Relaxed surfaces of Ca2RhCu3 (R-3m)

Miller indices refer to the conventional cell with roughly a = 5.2 Å, c = 13.5 Å. A slab's termination, or an adsorbate's site, needn't be the most stable one. Unless it was free, the lattice is the bulk crystal's, which may come from another functional.

A (12-35) slab (32 Ca, 48 Cu and 16 Rh atoms), relaxed in r2SCAN:
96
Lattice="10.6753 0 0 2.4546 13.3192 0 0 0 26.3702" pbc="T T F"
Cu 6.864 0.844 7.749
Ca 6.578 12.743 7.822
Ca 11.957 12.661 7.811
Ca 4.278 7.323 8.077
Ca 9.605 7.311 8.088
Cu 2.721 9.892 8.408
Cu 8.032 9.866 8.403
Cu 1.541 3.092 8.472
Cu 6.867 3.17 8.458
Rh 5.378 9.927 8.483
Rh 10.729 9.901 8.476
Cu 1.54 5.568 9.003
Cu 6.883 5.585 9.017
Ca 9.552 3.939 9.107
Ca 4.192 3.964 9.133
Cu 1.507 8.058 9.593
Cu 6.834 8.06 9.6
Cu 0.264 1.365 9.704
Rh 2.899 1.368 9.745
Cu 5.54 1.388 9.7
Rh 8.308 1.36 9.687
Ca 9.412 12.033 9.809
Ca 4.092 12.039 9.867
Cu 6.792 10.592 10.419
Cu 12.129 10.585 10.42
Ca 4.158 9.034 10.868
Ca 9.496 9.04 10.865
Rh 2.981 6.344 10.96
Cu 5.555 6.34 10.972
Cu 10.896 6.334 10.966
Rh 8.321 6.354 10.966
Cu 6.79 12.99 11.08
Cu 12.133 12.984 11.067
Ca 1.648 3.68 11.228
Ca 6.996 3.679 11.228
Cu 9.67 2.167 11.746
Cu 4.339 2.165 11.762
Ca 1.702 0.682 12.319
Ca 7.038 0.669 12.302
Cu 4.338 4.628 12.42
Cu 9.68 4.633 12.419
Rh 2.889 11.253 12.528
Cu 5.546 11.255 12.525
Rh 8.22 11.257 12.517
Cu 10.882 11.253 12.514
Ca 1.61 8.529 12.646
Ca 6.95 8.529 12.646
Cu 4.324 7.071 13.185
Cu 9.663 7.074 13.185
Ca 1.701 5.616 13.725
Ca 7.036 5.616 13.725
Cu 8.441 2.89 13.846
Rh 11.098 2.892 13.843
Cu 3.105 2.892 13.856
Rh 5.767 2.887 13.853
Cu 4.307 9.512 13.952
Cu 9.649 9.517 13.95
Ca 9.83 0.144 14.051
Ca 4.494 0.156 14.069
Cu 4.317 11.978 14.624
Cu 9.648 11.98 14.609
Ca 6.991 10.466 15.142
Ca 12.339 10.465 15.143
Cu 1.853 1.161 15.303
Cu 7.197 1.155 15.29
Cu 3.09 7.811 15.404
Rh 5.666 7.791 15.404
Cu 8.432 7.805 15.398
Rh 11.006 7.801 15.41
Ca 4.491 5.105 15.506
Ca 9.829 5.111 15.502
Cu 1.858 3.56 15.95
Cu 7.195 3.553 15.951
Ca 9.895 2.106 16.503
Ca 4.575 2.112 16.561
Rh 11.088 12.777 16.625
Cu 3.048 12.78 16.667
Rh 5.679 12.785 16.683
Cu 8.446 12.757 16.671
Cu 1.804 6.087 16.777
Cu 7.153 6.085 16.771
Ca 9.795 10.181 17.237
Ca 4.435 10.206 17.263
Cu 1.772 8.577 17.367
Cu 7.104 8.56 17.353
Rh 3.258 4.244 17.894
Rh 8.608 4.218 17.888
Cu 7.12 10.975 17.913
Cu 12.446 11.053 17.899
Cu 5.955 4.279 17.967
Cu 11.266 4.252 17.963
Ca 4.382 6.834 18.283
Ca 9.709 6.822 18.294
Ca 7.409 1.402 18.548
Ca 2.029 1.484 18.559
Cu 7.123 13.301 18.622

A (21-37) slab (36 Ca, 54 Cu and 18 Rh atoms), relaxed in r2SCAN with the first 42 atoms held:
108
Lattice="8.9943 0 0 -2.4048 17.8272 0 0 0 26.3431" pbc="T T F"
Ca 8.24 2.077 11.135
Ca 7.038 10.99 11.135
Cu 5.225 1.568 11.284
Cu 4.023 10.482 11.284
Ca 2.211 1.059 11.434
Ca 1.009 9.973 11.434
Cu 1.584 4.017 11.913
Rh 6.081 4.017 11.913
Cu 5.48 8.473 11.913
Cu 0.381 12.93 11.913
Rh 4.879 12.93 11.913
Cu 4.277 17.387 11.913
Ca 0.957 6.974 12.393
Ca -0.246 15.887 12.393
Cu 6.936 6.465 12.542
Cu 5.734 15.379 12.542
Ca 3.922 5.956 12.692
Ca 2.72 14.87 12.692
Rh 0 0 13.172
Cu 4.497 0 13.172
Cu -0.601 4.457 13.172
Rh -1.202 8.914 13.172
Cu 3.295 8.914 13.172
Cu -1.804 13.37 13.172
Ca 3.87 2.957 13.651
Ca 2.668 11.871 13.651
Cu 0.855 2.448 13.801
Cu -0.347 11.362 13.801
Ca 6.835 1.94 13.95
Ca 5.633 10.853 13.95
Cu 2.312 0.44 14.43
Rh 1.711 4.897 14.43
Cu 6.208 4.897 14.43
Cu 1.11 9.354 14.43
Rh 0.509 13.811 14.43
Cu 5.006 13.811 14.43
Ca 5.581 7.854 14.909
Ca 4.379 16.768 14.909
Cu 2.566 7.345 15.059
Cu 1.364 16.259 15.059
Ca -0.448 6.837 15.208
Ca -1.65 15.75 15.208
Ca 1.115 5.281 7.437
Ca -0.191 14.225 7.411
Cu 5.815 13.633 7.752
Ca 3.449 1.612 8.343
Ca 2.264 10.572 8.335
Cu 7.072 11.698 8.34
Cu 8.212 2.78 8.398
Rh 7.702 7.25 8.4
Cu 2.967 7.458 8.352
Rh 6.479 16.014 8.39
Cu 1.746 16.383 8.358
Ca 6.766 0.167 8.477
Ca 5.523 9.119 8.607
Cu 0.61 0.732 8.893
Cu -0.571 9.671 8.911
Ca 5.192 5.866 9.37
Cu 4.826 12.028 9.449
Cu 6.019 3.003 9.515
Rh 1.444 3.224 9.469
Cu 0.892 7.7 9.496
Rh 0.264 12.12 9.493
Cu -0.34 16.603 9.485
Ca 3.979 14.902 9.601
Cu 2.324 5.634 10.059
Cu 1.104 14.542 10.051
Ca 8.251 5.138 10.174
Ca 7.08 14.032 10.233
Cu 3.774 3.576 10.641
Cu 7.613 8.034 10.718
Rh 3.237 8.117 10.682
Cu 2.58 12.491 10.651
Rh 2.016 17.034 10.687
Cu 6.405 16.956 10.697
Cu 0.184 0.871 15.646
Cu -1.023 9.793 15.625
Rh 4.573 0.793 15.656
Cu 4.009 5.336 15.692
Rh 3.352 9.71 15.662
Cu 2.816 14.251 15.702
Ca -0.491 3.795 16.11
Ca -1.661 12.689 16.169
Cu 5.486 3.285 16.292
Cu 4.266 12.194 16.284
Ca 2.611 2.925 16.742
Cu 5.697 10.127 16.847
Cu 0.57 14.824 16.828
Cu 6.929 1.224 16.858
Rh 6.325 5.707 16.85
Cu 1.764 5.799 16.894
Rh 5.146 14.603 16.874
Ca 1.397 11.961 16.973
Cu 7.161 8.156 17.432
Cu 5.98 17.095 17.45
Ca 1.066 8.708 17.736
Rh -1.112 10.577 17.943
Cu -1.623 15.047 17.945
Ca -0.176 17.66 17.866
Cu 4.844 1.444 17.985
Rh 0.111 1.813 17.953
Cu -0.482 6.129 18.003
Ca 4.325 7.255 18.008
Cu 3.622 10.369 17.991
Ca 3.141 16.215 18
Cu 0.775 4.194 18.591
Ca 6.781 3.602 18.932
Ca 5.474 12.546 18.906

A (10-11) slab (8 Ca, 12 Cu and 4 Rh atoms), relaxed in r2SCAN with the first 12 atoms held:
24
Lattice="5.1189 0 0 -2.5595 4.684 0 0 0 31.3174" pbc="T T F"
Cu 2.559 3.041 11.717
Ca 0 1.448 12.246
Rh 2.559 1.399 13.82
Cu -1.28 3.741 13.82
Cu 1.28 3.741 13.82
Ca 0 1.349 15.394
Cu 0 4.44 15.923
Ca 2.559 2.847 16.453
Cu 1.28 0.455 18.027
Cu 3.839 0.455 18.027
Rh 0 2.797 18.027
Ca 2.559 2.747 19.601
Cu 0 1.484 7.754
Ca 0 4.549 7.796
Cu 1.302 2.307 9.617
Cu 3.817 2.307 9.617
Rh 2.559 4.61 9.654
Ca 0 4.628 11.117
Cu 0 1.153 20.129
Ca 0 4.257 20.671
Cu 1.277 1.904 22.221
Cu 3.842 1.904 22.221
Rh 2.559 4.227 22.182
Ca 0 4.27 23.84
